Relaxed structures from a DFT study of an O vacancy near the interface of amorphous SiO2 on amorphous InGaZnO4 (model 2)

They can include metastable forms and reference structures, such as a clean host or a free molecule. Learned potentials proposed many of the starting structures, and made any amorphous part.

A reaction's end (Ga20HIn20O149Si35Zn20, charge +1), relaxed in r2SCAN:
245
Lattice="11 0 0 0 11 0 0 0 26.7144" pbc="T T T"
In 8.402 5.756 0.082
O 3.516 9.033 0.144
In 10.987 9.022 0.052
Zn 9.025 1.147 0.234
O 6.988 1.426 0.159
O 7.254 3.925 0.53
Zn 10.739 3.496 0.607
O 6.724 6.883 0.749
Zn 5.883 0.137 0.944
O 6.79 9.454 0.905
O 9.742 10.534 0.995
Ga 2.543 10.5 1.098
Zn 2.655 7.544 1.225
O 9.735 7.801 1.294
Zn 2.364 2.543 1.713
O 3.959 6.24 1.704
O 4.227 0.032 1.787
O 9.553 2.402 1.803
O 1.441 9.158 1.814
O 1.028 4.069 2.01
O 9.081 5.322 2.102
O 1.624 0.839 2.15
Zn 10.712 6.55 2.344
In 8.49 9.223 2.259
Zn 10.567 0.715 2.441
In 7.901 3.438 2.581
In 5.728 6.659 2.594
O 3.51 3.311 2.997
O 1.482 6.823 2.963
In 2.84 5.24 3.192
O 6.61 2.015 3.376
O 7.47 7.645 3.465
Ga 4.563 10.265 3.461
O 8.942 10.814 3.542
Ga 1.624 8.586 3.637
O 6.759 5.072 3.657
O 3.528 8.761 3.727
In 0.058 3.596 3.778
Ga 8.498 5.988 3.838
O 6.361 10.193 3.77
Zn 4.827 2.404 4.024
Zn 1.921 0.816 4.227
O 0.177 1.633 4.27
Ga 7.374 0.669 4.412
O 9.156 4.068 4.415
O 4.445 6.26 4.432
O 10.062 6.745 4.449
O 3.852 0.636 4.48
O 0.915 10.007 4.627
O 1.536 4.635 5.095
Zn 6.883 8.689 5.118
Zn 10.093 0.095 5.153
Ga 5.744 5.154 5.341
Ga 3.72 7.724 5.455
O 4.583 3.648 5.62
O 1.79 7.78 5.569
O 8.627 1.337 5.657
O 5.023 9.027 5.981
Ga 2.774 3.618 6.133
In 0.263 6.32 6.114
O 8.31 9.571 6.108
O 6.16 0.985 6.241
O 6.66 6.752 6.16
O 2.393 1.799 6.333
In 9.032 3.24 6.411
O 7.056 4.246 6.427
In 4.282 0.11 6.501
Ga 1.097 9.477 6.47
O 10.981 10.964 6.948
O 3.969 6.686 7.045
O 9.575 5.296 7.153
Zn 7.826 0.394 7.274
Zn 6.131 2.71 7.258
Ga 7.757 5.809 7.339
O 2.684 9.919 7.277
Ga 0.895 1.474 7.423
O 10.874 2.997 7.446
Zn 5.556 7.764 7.491
O 10.893 8.337 7.504
Ga 9.076 8.862 7.576
O 2.792 4.12 7.901
O 8.024 2.282 8.143
O 1.061 6.106 8.226
Ga 2.965 5.949 8.361
O 8.299 7.401 8.382
O 4.424 0.657 8.589
Zn 10.976 4.515 8.639
O 8.36 10.145 8.779
Zn 3.325 2.505 8.852
O 5.41 3.098 9.014
O 1.648 1.425 9.121
O 7.195 5.287 9.09
O 5.413 8.737 9.071
In 3.558 9.75 9.163
Ga 0.663 7.814 9.263
O 2.573 7.797 9.557
Ga 8.556 2.729 9.818
O 4.149 5.762 9.83
Ga 8.731 6.198 9.842
Ga 5.659 4.676 9.927
Zn 9.812 10.66 9.987
O 9.941 1.57 10.195
O 9.459 4.406 10.214
O 0.394 9.536 10.162
In 7.04 9.023 10.274
In 5.264 1.397 10.425
O 10.413 7.004 10.387
Ga 0.68 2.038 10.525
O 3.662 2.693 10.841
O 1.006 3.85 10.901
O 3.494 10.663 11.042
O 7.338 2.207 11.146
Ga 3.716 7.127 11.102
O 7.912 7.207 11.163
O 6.081 10.676 11.318
O 8.705 9.856 11.508
Ga 2.727 3.971 11.662
In 1.586 10.193 11.733
O 5.95 4.786 11.762
O 5.316 7.896 11.864
Zn 10.485 4.571 11.962
O 0.862 1.151 12.122
In 9.69 8.116 12.15
O 2.747 8.35 12.236
O 2.96 5.753 12.252
In 7.607 0.458 12.48
Zn 6.945 3.449 12.731
In 6.712 6.479 12.747
In 4.439 9.706 12.715
O 10.804 6.304 12.96
Zn 1.602 7.14 13.184
O 0.345 9.003 13.337
O 2.603 3.455 13.434
O 6.208 1.892 13.548
O 8.103 4.786 13.654
O 8.23 7.676 13.728
O 10.384 3.611 13.794
O 2.431 10.543 13.772
O 8.977 0.693 13.907
In 0.966 2.132 13.911
H 10.515 6.158 13.873
O 5.638 10.503 14.18
In 3.523 5.078 14.27
O 5.341 6.189 14.407
Si 1.166 9.872 14.496
Si 5.624 1.007 14.788
Si 9.149 4.155 14.781
O 0.177 0.061 15.017
O 2.209 6.54 15.048
O 4.154 1.536 15.233
Si 9.539 10.965 15.199
Si 8.267 8.062 15.3
O 9.038 9.456 15.413
O 8.315 2.981 15.509
O 4.131 8.21 15.607
Si 5.382 7.181 15.725
O 1.639 2.481 15.753
O 6.731 8.03 15.825
O 1.546 8.953 15.761
Si 2.612 7.784 16.047
O 6.59 1.123 16.098
Si 3.167 2.404 16.156
O 3.868 3.98 16.167
O 9.093 7.033 16.206
O 9.189 0.747 16.56
Si 7.977 1.807 16.573
Si 9.39 5.594 16.887
O 5.139 6.17 16.962
Si 4.633 4.719 17.459
O 2.646 7.475 17.608
O 3.178 1.909 17.675
O 8.132 5.032 17.761
O 5.856 3.813 17.91
O 10.512 5.937 18.032
O 7.957 2.396 18.07
O 0.759 0.707 18.385
Si 7.359 3.822 18.521
O 3.593 4.843 18.655
Si 2.018 1.704 18.782
O 1.385 3.118 19.236
Si 2.536 7.864 19.18
O 9.86 9.711 19.208
O 2.956 9.396 19.451
Si 10.852 10.98 19.538
Si 10.792 6.433 19.576
O 1.039 7.459 19.591
O 2.886 1.019 19.966
O 7.379 3.946 20.121
O 3.539 6.997 20.085
Si 3.743 5.41 20.18
O 9.923 1.065 20.323
O 9.622 7.33 20.284
O 0.1 5.083 20.439
Si 9.262 8.901 20.536
Si 2.544 10.545 20.531
Si 1.22 3.92 20.635
O 0.947 10.445 20.621
O 5.214 5.213 20.736
O 7.675 8.97 20.923
O 2.617 4.65 21.039
Si 6.478 4.46 21.376
O 7.767 0.466 21.838
Si 9.39 0.502 21.759
O 0.929 2.8 21.76
O 9.803 9.88 21.779
O 3.181 10.431 21.981
O 5.893 3.228 22.24
Si 7.23 9.947 22.179
O 7.306 5.495 22.262
O 5.638 9.827 22.285
O 10.031 1.412 22.927
Si 4.406 10.576 23.004
Si 0.432 2.202 23.169
O 4.888 1.076 23.346
O 9.592 4.95 23.394
O 8.84 7.375 23.368
Si 8.249 5.865 23.521
Si 5.32 2.602 23.599
O 7.829 9.687 23.674
O 1.377 1.184 24.026
O 3.964 3.334 24.172
O 0.434 3.432 24.204
O 0.927 5.964 24.278
Si 8.869 8.649 24.37
O 3.91 9.9 24.376
Si 10.758 4.854 24.484
O 6.466 2.788 24.746
O 3.192 7.339 24.799
O 10.299 9.176 24.832
O 7.544 5.625 24.926
Si 2.042 6.35 25.387
Si 3.994 8.637 25.37
O 5.571 8.277 25.461
Si 1.208 1.248 25.652
Si 3.472 3.504 25.702
O 8.158 8.171 25.782
O 2.76 4.94 25.903
O 10.224 4.876 26.04
O 10.792 1.814 26.204
O 2.386 2.345 26.246
O 1.531 10.788 26.264
Si 6.375 2.886 26.367
Si 6.738 8.223 26.544
O 1.289 7.12 26.598
O 4.768 3.163 26.663

A reaction's end (Ga20HIn20O149Si35Zn20, charge +1), relaxed in r2SCAN:
245
Lattice="11 0 0 0 11 0 0 0 26.7144" pbc="T T T"
In 10.997 9.024 0.043
In 8.416 5.767 0.081
O 3.532 9.034 0.149
Zn 9.026 1.151 0.233
O 6.991 1.438 0.183
O 7.25 3.943 0.542
Zn 10.747 3.496 0.604
O 6.73 6.891 0.738
O 6.806 9.464 0.892
Zn 5.889 0.14 0.961
O 9.751 10.535 0.981
Ga 2.547 10.503 1.097
Zn 2.663 7.551 1.232
O 9.739 7.8 1.278
Zn 2.367 2.538 1.724
O 3.962 6.233 1.691
O 4.226 0.044 1.789
O 9.558 2.406 1.797
O 1.442 9.163 1.809
O 1.035 4.072 2.008
O 9.093 5.326 2.093
O 1.624 0.837 2.152
In 8.502 9.227 2.246
Zn 10.722 6.555 2.331
Zn 10.576 0.719 2.433
In 7.907 3.444 2.578
In 5.728 6.664 2.577
O 3.507 3.306 3.011
O 1.489 6.828 2.957
In 2.841 5.239 3.182
O 6.613 2.023 3.372
O 7.472 7.652 3.443
Ga 4.562 10.269 3.462
O 8.953 10.823 3.525
O 6.762 5.08 3.638
Ga 1.631 8.593 3.631
O 3.537 8.757 3.703
O 6.365 10.204 3.748
In 0.064 3.605 3.777
Ga 8.501 6 3.82
Zn 4.831 2.397 4.029
Zn 1.925 0.83 4.235
O 0.178 1.643 4.264
Ga 7.386 0.669 4.389
O 9.16 4.083 4.404
O 4.437 6.258 4.421
O 10.064 6.762 4.427
O 3.855 0.634 4.488
O 0.923 10.018 4.618
Zn 10.096 0.11 5.144
O 1.542 4.644 5.09
Zn 6.879 8.695 5.092
Ga 5.743 5.16 5.316
Ga 3.724 7.723 5.447
O 8.624 1.354 5.638
O 4.591 3.65 5.621
O 1.802 7.792 5.552
O 5.021 9.036 5.954
Ga 2.777 3.624 6.13
In 0.27 6.34 6.088
O 6.646 6.765 6.118
O 8.304 9.599 6.065
O 6.152 0.997 6.246
O 2.388 1.807 6.323
In 9.027 3.256 6.395
O 7.059 4.262 6.401
In 4.284 0.103 6.512
Ga 1.103 9.495 6.458
O 10.986 10.98 6.937
O 9.566 5.328 7.127
O 3.972 6.701 7.052
Zn 6.12 2.737 7.227
Zn 7.826 0.426 7.255
Ga 7.749 5.836 7.297
O 2.688 9.911 7.286
Ga 0.89 1.496 7.42
O 10.873 3.024 7.416
O 10.879 8.333 7.435
Zn 5.561 7.783 7.473
Ga 9.073 8.878 7.522
O 2.818 4.123 7.898
O 8.024 2.308 8.133
O 1.068 6.115 8.195
O 8.24 7.447 8.327
Ga 2.971 5.948 8.364
O 4.409 0.666 8.604
Zn 10.931 4.553 8.602
O 8.383 10.177 8.733
Zn 3.329 2.509 8.863
O 5.435 3.119 9
O 7.178 5.316 9.049
O 5.415 8.791 9.028
O 1.649 1.461 9.112
Ga 0.637 7.825 9.211
In 3.538 9.755 9.188
O 2.546 7.784 9.581
Ga 8.592 2.746 9.802
Ga 8.693 6.232 9.798
Ga 5.652 4.706 9.898
O 4.127 5.763 9.864
O 0.447 9.578 10.018
Zn 9.836 10.647 9.964
O 9.953 1.562 10.147
O 9.474 4.433 10.173
In 7.076 9.091 10.174
O 10.335 7.058 10.276
In 5.336 1.413 10.377
Ga 0.674 2.037 10.528
O 3.732 2.683 10.844
O 1.046 3.83 10.92
O 7.392 2.19 11.149
Ga 3.557 7.132 11.139
O 7.827 7.248 11.102
O 3.408 10.605 11.077
O 6.079 10.683 11.277
O 8.737 9.817 11.484
Ga 2.766 3.929 11.675
O 6.061 4.815 11.741
In 1.48 10.127 11.731
O 5.134 7.97 11.838
Zn 10.628 4.775 11.895
O 0.819 1.116 12.107
In 9.638 8.011 12.206
O 2.976 5.699 12.286
O 2.593 8.292 12.345
In 7.607 0.382 12.484
In 6.512 6.648 12.616
Zn 6.915 3.406 12.667
In 4.296 9.73 12.777
O 10.691 6.337 12.932
Zn 1.409 7.038 13.242
O 0.241 9.119 13.305
O 2.685 3.379 13.438
O 6.259 1.889 13.568
O 8.078 7.57 13.723
O 10.444 3.51 13.822
O 2.353 10.608 13.815
In 1.054 2.052 13.902
O 8.783 0.411 14.079
O 8.079 4.55 14.064
O 5.607 10.507 14.149
In 3.5 5.051 14.293
O 5.4 6.132 14.421
Si 1.094 9.874 14.502
H 7.398 4.887 14.667
Si 5.637 1 14.785
Si 9.428 3.95 15.014
O 0.103 0.017 15.123
O 2.183 6.452 15.095
O 4.163 1.518 15.224
Si 8.213 7.891 15.307
Si 9.487 10.719 15.313
O 4.092 8.162 15.537
O 9.212 9.131 15.458
Si 5.371 7.181 15.714
O 1.504 8.881 15.7
O 1.67 2.489 15.756
O 8.692 2.718 15.751
O 6.68 8.09 15.828
Si 2.581 7.738 16.026
O 6.574 1.139 16.105
Si 3.199 2.394 16.16
O 3.936 3.954 16.172
O 8.783 6.692 16.197
O 9.031 0.348 16.727
Si 8.009 1.59 16.694
Si 9.489 5.461 16.971
O 5.155 6.174 16.959
Si 4.715 4.698 17.454
O 2.654 7.507 17.599
O 3.209 1.9 17.68
O 5.992 3.841 17.85
O 8.411 4.747 17.951
O 10.582 6.089 18.009
O 7.883 2.159 18.194
O 0.778 0.725 18.386
Si 7.425 3.648 18.599
O 3.686 4.786 18.661
Si 2.042 1.715 18.784
O 1.414 3.135 19.228
Si 2.59 7.884 19.176
O 9.884 9.722 19.219
O 3.012 9.413 19.456
Si 10.876 10.99 19.539
Si 10.844 6.485 19.589
O 1.107 7.486 19.648
O 2.904 1.037 19.975
O 3.621 6.997 20.025
O 7.35 3.797 20.189
Si 3.795 5.41 20.167
O 9.955 1.081 20.327
O 9.668 7.358 20.311
O 0.119 5.099 20.402
Si 2.573 10.557 20.531
Si 1.246 3.945 20.623
Si 9.29 8.925 20.553
O 0.976 10.445 20.609
O 5.252 5.211 20.755
O 7.701 8.991 20.932
O 2.636 4.691 21.018
Si 6.479 4.415 21.411
O 7.79 0.487 21.844
Si 9.414 0.526 21.764
O 0.957 2.835 21.761
O 9.831 9.907 21.791
O 3.199 10.445 21.984
Si 7.25 9.968 22.186
O 5.849 3.217 22.28
O 7.339 5.45 22.264
O 5.657 9.848 22.292
O 10.054 1.445 22.923
Si 4.415 10.573 23.019
Si 0.46 2.226 23.168
O 4.885 1.065 23.404
O 9.625 4.96 23.392
O 8.832 7.378 23.352
Si 8.27 5.857 23.519
Si 5.301 2.595 23.644
O 7.851 9.702 23.678
O 1.394 1.195 24.025
O 3.946 3.33 24.206
O 0.466 3.446 24.213
O 0.947 5.976 24.283
Si 8.882 8.646 24.362
O 3.899 9.877 24.37
Si 10.782 4.864 24.491
O 6.457 2.797 24.775
O 3.218 7.32 24.819
O 10.318 9.158 24.818
O 7.567 5.618 24.924
Si 2.053 6.35 25.404
Si 4.006 8.63 25.377
O 5.588 8.29 25.451
Si 1.21 1.248 25.651
Si 3.463 3.504 25.736
O 8.172 8.17 25.774
O 2.748 4.937 25.936
O 10.241 4.883 26.042
O 10.792 1.814 26.195
O 2.382 2.339 26.267
O 1.536 10.787 26.259
Si 6.371 2.895 26.395
Si 6.753 8.232 26.536
O 1.296 7.13 26.604
O 4.762 3.166 26.694

A reaction's end (Ga20HIn20O149Si35Zn20, charge +1), relaxed in r2SCAN:
245
Lattice="11 0 0 0 11 0 0 0 26.7144" pbc="T T T"
In 10.972 9.037 0.05
In 8.402 5.788 0.102
O 3.494 9.048 0.144
Zn 9.011 1.161 0.239
O 6.974 1.448 0.163
O 7.239 3.952 0.536
Zn 10.72 3.511 0.612
O 6.714 6.911 0.749
O 6.77 9.48 0.909
Zn 5.872 0.169 0.971
O 9.729 10.544 0.994
Ga 2.525 10.516 1.103
Zn 2.635 7.556 1.229
O 9.71 7.801 1.273
Zn 2.346 2.555 1.721
O 3.945 6.253 1.696
O 4.208 0.048 1.793
O 9.532 2.413 1.798
O 1.419 9.173 1.813
O 1.012 4.079 2.01
O 9.073 5.332 2.107
O 1.607 0.854 2.151
In 8.474 9.235 2.258
Zn 10.551 0.73 2.447
Zn 10.695 6.574 2.352
In 7.884 3.45 2.586
In 5.711 6.676 2.592
O 3.511 3.33 2.978
O 1.472 6.84 2.955
In 2.83 5.253 3.193
O 6.593 2.021 3.372
O 7.457 7.659 3.462
Ga 4.546 10.281 3.468
O 8.931 10.823 3.542
Ga 1.615 8.602 3.641
O 6.743 5.085 3.653
O 3.517 8.774 3.72
In 0.047 3.619 3.787
Ga 8.481 6 3.841
O 6.347 10.208 3.768
Zn 4.81 2.416 4.026
Zn 1.906 0.837 4.242
O 0.16 1.652 4.263
Ga 7.359 0.679 4.415
O 9.139 4.085 4.413
O 4.427 6.276 4.427
O 10.052 6.761 4.434
O 3.838 0.649 4.491
O 0.902 10.028 4.625
O 1.528 4.651 5.09
Zn 6.866 8.702 5.118
Zn 10.079 0.118 5.156
Ga 5.722 5.167 5.337
Ga 3.709 7.737 5.461
O 4.561 3.664 5.608
O 1.781 7.8 5.558
O 8.61 1.355 5.653
O 5.01 9.042 5.98
Ga 2.758 3.633 6.141
In 0.25 6.349 6.106
O 6.637 6.761 6.143
O 8.285 9.593 6.112
O 6.146 0.995 6.255
O 2.371 1.814 6.331
In 9.013 3.26 6.409
O 7.032 4.254 6.425
In 4.267 0.117 6.516
Ga 1.08 9.503 6.468
O 10.97 10.992 6.948
O 3.965 6.703 7.049
O 9.545 5.333 7.136
Zn 7.823 0.409 7.282
Zn 6.125 2.718 7.269
Ga 7.724 5.822 7.334
O 2.67 9.918 7.285
Ga 0.876 1.505 7.434
O 10.862 3.033 7.427
Zn 5.551 7.785 7.498
O 10.864 8.35 7.468
Ga 9.045 8.867 7.576
O 2.799 4.131 7.906
O 8.03 2.297 8.145
O 1.06 6.124 8.191
Ga 2.961 5.962 8.367
O 8.212 7.43 8.373
O 4.396 0.655 8.607
Zn 10.933 4.561 8.617
O 8.364 10.159 8.789
Zn 3.313 2.517 8.871
O 5.399 3.093 9.02
O 1.623 1.469 9.131
O 7.175 5.282 9.09
O 5.409 8.761 9.078
Ga 0.656 7.84 9.228
In 3.536 9.746 9.182
O 2.562 7.788 9.568
Ga 8.581 2.753 9.815
O 4.136 5.772 9.841
Ga 8.698 6.213 9.825
Ga 5.635 4.676 9.929
Zn 9.839 10.636 9.985
O 0.461 9.579 10.096
O 9.927 1.557 10.227
O 9.486 4.431 10.172
O 10.349 7.06 10.267
In 7.046 9.021 10.28
In 5.266 1.381 10.429
Ga 0.661 2.052 10.557
O 3.674 2.674 10.857
O 1.022 3.848 10.946
O 7.35 2.231 11.134
Ga 3.669 7.129 11.135
O 3.492 10.634 11.075
O 7.888 7.191 11.187
O 6.107 10.68 11.335
O 8.741 9.812 11.521
Ga 2.75 3.955 11.683
O 5.912 4.779 11.77
In 1.567 10.177 11.758
Zn 10.59 4.802 11.921
O 5.276 7.903 11.887
O 0.875 1.156 12.148
In 9.702 8.037 12.184
O 2.972 5.731 12.267
O 2.691 8.318 12.296
In 7.682 0.479 12.419
Zn 6.921 3.448 12.718
In 6.664 6.48 12.743
In 4.412 9.7 12.763
O 10.74 6.39 12.934
Zn 1.47 7.09 13.182
O 0.297 9.133 13.339
O 6.244 1.861 13.529
O 2.643 3.443 13.46
O 8.032 4.833 13.661
O 10.382 3.671 13.815
O 8.142 7.709 13.796
O 2.465 10.538 13.819
O 8.996 0.75 13.904
In 0.947 2.205 13.901
O 5.639 10.481 14.232
In 3.503 5.112 14.273
O 5.328 6.24 14.444
Si 1.165 9.905 14.507
Si 9.143 4.244 14.715
Si 5.652 1.005 14.782
O 0.195 0.099 15.07
O 2.208 6.544 15.082
Si 9.563 0.055 15.205
O 4.19 1.555 15.234
Si 8.152 8.218 15.291
O 8.346 3.103 15.548
O 8.979 9.56 15.478
O 4.099 8.257 15.655
O 1.645 2.487 15.753
Si 5.332 7.212 15.765
O 1.481 8.946 15.772
O 6.701 8.042 15.952
O 6.632 1.177 16.085
Si 3.178 2.411 16.137
Si 2.576 7.799 16.058
O 3.871 3.992 16.17
O 9.125 7.269 16.382
O 9.225 0.851 16.561
Si 7.998 1.894 16.565
Si 9.405 5.58 16.902
H 9.673 7.86 16.931
O 5.092 6.201 17
Si 4.606 4.733 17.466
O 2.591 7.499 17.627
O 3.184 1.913 17.661
O 8.135 5.104 17.788
O 5.857 3.864 17.923
O 10.516 6.043 18.016
O 7.968 2.466 18.073
O 0.76 0.7 18.368
Si 7.35 3.873 18.539
O 3.566 4.833 18.665
Si 2.017 1.707 18.758
O 1.37 3.116 19.216
Si 2.533 7.878 19.199
O 9.866 9.695 19.186
O 2.958 9.406 19.474
Si 10.851 10.983 19.523
Si 10.794 6.452 19.607
O 1.038 7.474 19.645
O 2.878 1.033 19.955
O 7.383 3.998 20.135
O 3.54 6.999 20.084
Si 3.722 5.409 20.185
O 9.904 1.063 20.29
O 9.604 7.339 20.285
O 0.069 5.068 20.404
Si 9.249 8.914 20.537
Si 2.538 10.568 20.537
Si 1.202 3.91 20.619
O 0.938 10.458 20.614
O 5.189 5.203 20.746
O 7.66 8.986 20.909
O 2.58 4.664 21.036
Si 6.465 4.481 21.396
Si 9.37 0.519 21.735
O 0.909 2.792 21.741
O 7.748 0.481 21.802
O 9.793 9.899 21.76
O 3.165 10.471 21.991
O 5.901 3.233 22.246
Si 7.209 9.967 22.166
O 7.272 5.53 22.283
O 5.618 9.842 22.272
O 10.007 1.428 22.902
Si 4.397 10.595 23.011
Si 0.409 2.212 23.16
O 4.898 1.088 23.356
O 9.573 4.987 23.388
O 8.815 7.412 23.361
Si 8.231 5.901 23.534
Si 5.321 2.617 23.609
O 7.822 9.726 23.656
O 1.35 1.196 24.021
O 3.959 3.346 24.169
O 0.406 3.451 24.178
O 0.913 5.978 24.272
Si 8.851 8.684 24.368
O 3.897 9.915 24.376
Si 10.74 4.874 24.48
O 6.465 2.816 24.753
O 3.175 7.357 24.792
O 10.286 9.202 24.824
O 7.541 5.664 24.943
Si 2.027 6.366 25.383
Si 3.976 8.653 25.373
O 5.553 8.296 25.462
Si 1.191 1.264 25.65
Si 3.459 3.519 25.699
O 8.135 8.221 25.776
O 2.748 4.956 25.892
O 10.21 4.887 26.035
O 10.775 1.833 26.196
O 2.371 2.361 26.233
O 1.517 10.805 26.262
Si 6.365 2.91 26.376
Si 6.72 8.252 26.547
O 1.274 7.136 26.591
O 4.755 3.18 26.66

A reaction's end (Ga20HIn20O149Si35Zn20, charge +1), relaxed in r2SCAN:
245
Lattice="11 0 0 0 11 0 0 0 26.7144" pbc="T T T"
O 6.97 1.447 0.149
In 8.397 5.791 0.104
O 3.494 9.049 0.143
In 10.974 9.039 0.056
Zn 9.007 1.16 0.241
O 7.239 3.95 0.527
Zn 10.714 3.513 0.619
O 6.706 6.913 0.747
O 6.772 9.484 0.908
Zn 5.874 0.173 0.974
O 9.728 10.544 0.995
Ga 2.526 10.515 1.109
Zn 2.636 7.556 1.232
O 9.71 7.801 1.276
Zn 2.341 2.555 1.732
O 3.946 6.253 1.697
O 4.211 0.047 1.795
O 9.525 2.41 1.795
O 1.422 9.171 1.817
O 1.008 4.078 2.015
O 9.07 5.331 2.104
O 1.608 0.851 2.156
In 8.474 9.236 2.261
Zn 10.695 6.575 2.356
Zn 10.55 0.731 2.451
In 7.883 3.45 2.584
In 5.71 6.677 2.595
O 3.514 3.332 2.979
O 1.474 6.839 2.956
In 2.832 5.255 3.197
O 6.594 2.018 3.368
O 7.46 7.657 3.461
Ga 4.552 10.279 3.47
O 8.934 10.825 3.543
Ga 1.62 8.6 3.644
O 6.743 5.084 3.651
O 3.523 8.772 3.721
In 0.051 3.621 3.798
Ga 8.482 5.998 3.842
O 6.353 10.206 3.767
Zn 4.812 2.414 4.027
Zn 1.909 0.838 4.252
O 0.16 1.652 4.264
Ga 7.362 0.68 4.418
O 9.138 4.084 4.412
O 4.429 6.275 4.429
O 10.055 6.757 4.433
O 3.844 0.647 4.492
O 0.908 10.027 4.627
O 1.533 4.654 5.092
Zn 6.872 8.7 5.119
Zn 10.081 0.113 5.158
Ga 5.725 5.165 5.338
Ga 3.715 7.737 5.464
O 4.565 3.663 5.608
O 1.788 7.799 5.558
O 8.616 1.357 5.653
O 5.018 9.041 5.98
Ga 2.763 3.633 6.143
In 0.253 6.352 6.11
O 6.642 6.76 6.14
O 8.296 9.594 6.105
O 6.154 0.996 6.252
O 2.373 1.814 6.321
In 9.018 3.26 6.41
O 7.037 4.253 6.424
In 4.278 0.114 6.517
Ga 1.087 9.503 6.471
O 10.975 10.991 6.948
O 9.553 5.33 7.132
O 3.972 6.703 7.051
Zn 7.832 0.411 7.283
Zn 6.133 2.718 7.274
Ga 7.731 5.821 7.33
O 2.679 9.917 7.283
Ga 0.882 1.504 7.429
O 10.87 3.033 7.422
Zn 5.559 7.784 7.502
O 10.871 8.347 7.464
Ga 9.054 8.867 7.57
O 2.808 4.13 7.908
O 8.034 2.298 8.146
O 1.067 6.123 8.194
Ga 2.97 5.962 8.371
O 8.223 7.428 8.362
O 4.409 0.656 8.606
Zn 10.946 4.556 8.62
O 8.373 10.159 8.783
Zn 3.327 2.516 8.872
O 5.411 3.094 9.027
O 1.637 1.467 9.121
O 7.186 5.282 9.085
O 5.419 8.768 9.077
Ga 0.663 7.839 9.232
In 3.541 9.746 9.182
O 2.572 7.785 9.57
Ga 8.588 2.753 9.816
O 4.149 5.772 9.841
Ga 8.71 6.218 9.819
Ga 5.65 4.681 9.932
Zn 9.854 10.633 9.979
O 0.486 9.588 10.076
O 9.938 1.556 10.209
O 9.493 4.432 10.167
O 10.354 7.069 10.274
In 7.059 9.028 10.277
In 5.279 1.379 10.433
Ga 0.67 2.046 10.544
O 3.681 2.665 10.859
O 1.031 3.844 10.927
O 7.363 2.226 11.141
Ga 3.675 7.129 11.136
O 3.5 10.633 11.073
O 7.885 7.196 11.167
O 6.117 10.679 11.348
O 8.76 9.82 11.512
Ga 2.752 3.947 11.675
O 5.929 4.787 11.774
In 1.574 10.166 11.758
Zn 10.602 4.799 11.909
O 5.276 7.901 11.894
O 0.876 1.143 12.131
In 9.681 8.033 12.209
O 2.966 5.727 12.253
O 2.7 8.316 12.302
In 7.697 0.473 12.431
Zn 6.934 3.451 12.719
In 6.679 6.493 12.746
In 4.424 9.706 12.76
O 10.737 6.379 12.935
Zn 1.454 7.109 13.184
O 0.321 9.112 13.351
O 6.253 1.87 13.542
O 2.649 3.437 13.455
O 8.063 4.828 13.66
O 10.404 3.636 13.783
O 8.112 7.754 13.76
O 2.466 10.558 13.812
O 8.991 0.735 13.931
In 0.965 2.168 13.893
In 3.499 5.12 14.247
O 5.609 10.499 14.251
O 5.339 6.205 14.457
Si 1.181 9.904 14.516
Si 9.178 4.21 14.691
Si 5.645 1.022 14.791
O 0.202 0.094 15.069
O 2.205 6.541 15.078
Si 9.567 0.001 15.213
O 4.19 1.59 15.248
Si 8.227 8.132 15.313
O 8.359 3.079 15.518
O 9.018 9.509 15.455
O 4.128 8.205 15.683
O 1.633 2.502 15.75
Si 5.383 7.195 15.763
O 1.54 8.966 15.783
O 6.721 8.05 15.934
O 6.618 1.203 16.108
Si 3.162 2.431 16.141
Si 2.591 7.785 16.059
O 3.853 4.022 16.177
O 9.051 7.103 16.256
Si 8.019 1.877 16.533
O 9.216 0.811 16.568
Si 9.473 5.651 16.771
O 5.266 6.144 17.026
Si 4.589 4.728 17.474
H 7.231 5.832 17.57
O 2.635 7.456 17.624
O 3.169 1.948 17.671
O 7.941 5.177 17.734
O 8.035 2.516 18.036
O 5.788 3.785 17.977
O 10.412 5.862 18.076
O 0.743 0.724 18.38
Si 7.271 3.793 18.578
O 3.555 4.896 18.664
Si 2.005 1.721 18.768
O 1.371 3.133 19.237
Si 2.496 7.872 19.183
O 9.85 9.714 19.206
O 2.913 9.403 19.448
Si 10.834 10.995 19.53
Si 10.755 6.426 19.601
O 0.985 7.461 19.555
O 2.875 1.029 19.947
O 7.375 3.988 20.15
O 3.474 7.017 20.131
Si 3.711 5.435 20.201
O 9.892 1.076 20.308
O 9.582 7.332 20.285
O 0.093 5.089 20.462
Si 9.241 8.915 20.536
Si 2.523 10.565 20.527
Si 1.211 3.914 20.647
O 0.924 10.474 20.624
O 5.205 5.246 20.711
O 7.652 8.984 20.916
O 2.612 4.638 21.056
Si 6.444 4.502 21.411
O 7.743 0.482 21.814
Si 9.367 0.515 21.75
O 0.916 2.787 21.758
O 9.783 9.894 21.772
O 3.165 10.452 21.973
O 5.854 3.26 22.241
Si 7.207 9.965 22.174
O 7.276 5.537 22.281
O 5.616 9.84 22.277
O 10.005 1.424 22.917
Si 4.387 10.591 23.003
Si 0.408 2.207 23.174
O 4.879 1.092 23.334
O 9.572 4.985 23.392
O 8.818 7.413 23.365
Si 8.235 5.904 23.54
Si 5.294 2.619 23.608
O 7.816 9.724 23.665
O 1.352 1.194 24.032
O 3.936 3.344 24.173
O 0.404 3.45 24.187
O 0.913 5.978 24.274
Si 8.851 8.686 24.374
O 3.887 9.917 24.371
Si 10.739 4.874 24.486
O 6.448 2.816 24.741
O 3.177 7.357 24.793
O 10.284 9.205 24.83
O 7.535 5.662 24.942
Si 2.026 6.369 25.386
Si 3.974 8.656 25.372
O 5.553 8.306 25.458
Si 1.188 1.262 25.662
Si 3.45 3.52 25.709
O 8.135 8.214 25.779
O 2.743 4.958 25.899
O 10.206 4.89 26.038
O 10.772 1.834 26.2
O 2.366 2.361 26.244
O 1.515 10.804 26.27
Si 6.361 2.91 26.368
Si 6.717 8.255 26.547
O 1.273 7.141 26.592
O 4.753 3.182 26.658
